Relaxed crystal structures

Ni2PtGa3 (P-3m1), no spin, relaxed in r2SCAN:
{"group": "P-3m1", "cell": {"a": 4.158, "c": 5.199}, "sites": [["Pt", "1a", 0, 0, 0], ["Ni", "2d", "1/3", "2/3", 0.3284], ["Ga", "1b", 0, 0, 0.5], ["Ga", "2d", "1/3", "2/3", 0.8051]]}

Ni8Ga8H (P4/mmm), no spin, relaxed in r2SCAN:
{"group": "P4/mmm", "cell": {"a": 5.805, "c": 5.778}, "sites": [["H", "1a", 0, 0, 0], ["Ni", "2g", 0, 0, 0.2694], ["Ni", "2h", 0.5, 0.5, 0.2581], ["Ni", "4i", 0, 0.5, 0.2452], ["Ga", "4j", 0.2572, 0.2572, 0], ["Ga", "4k", 0.2519, 0.2519, 0.5]]}

NiAs2 (Pa-3), relaxed in LDA:
{"group": "Pa-3", "cell": {"a": 5.659}, "sites": [["Ni", "4a", 0, 0, 0], ["As", "8c", 0.376, 0.376, 0.376]]}

NiP2 (C2/c), no spin, relaxed in r2SCAN:
{"group": "C2/c", "cell": {"a": 6.479, "b": 5.572, "c": 5.593, "beta": 119.14}, "sites": [["Ni", "4c", 0.25, 0.25, 0], ["P", "8f", 0.195, 0.1151, 0.3332]]}
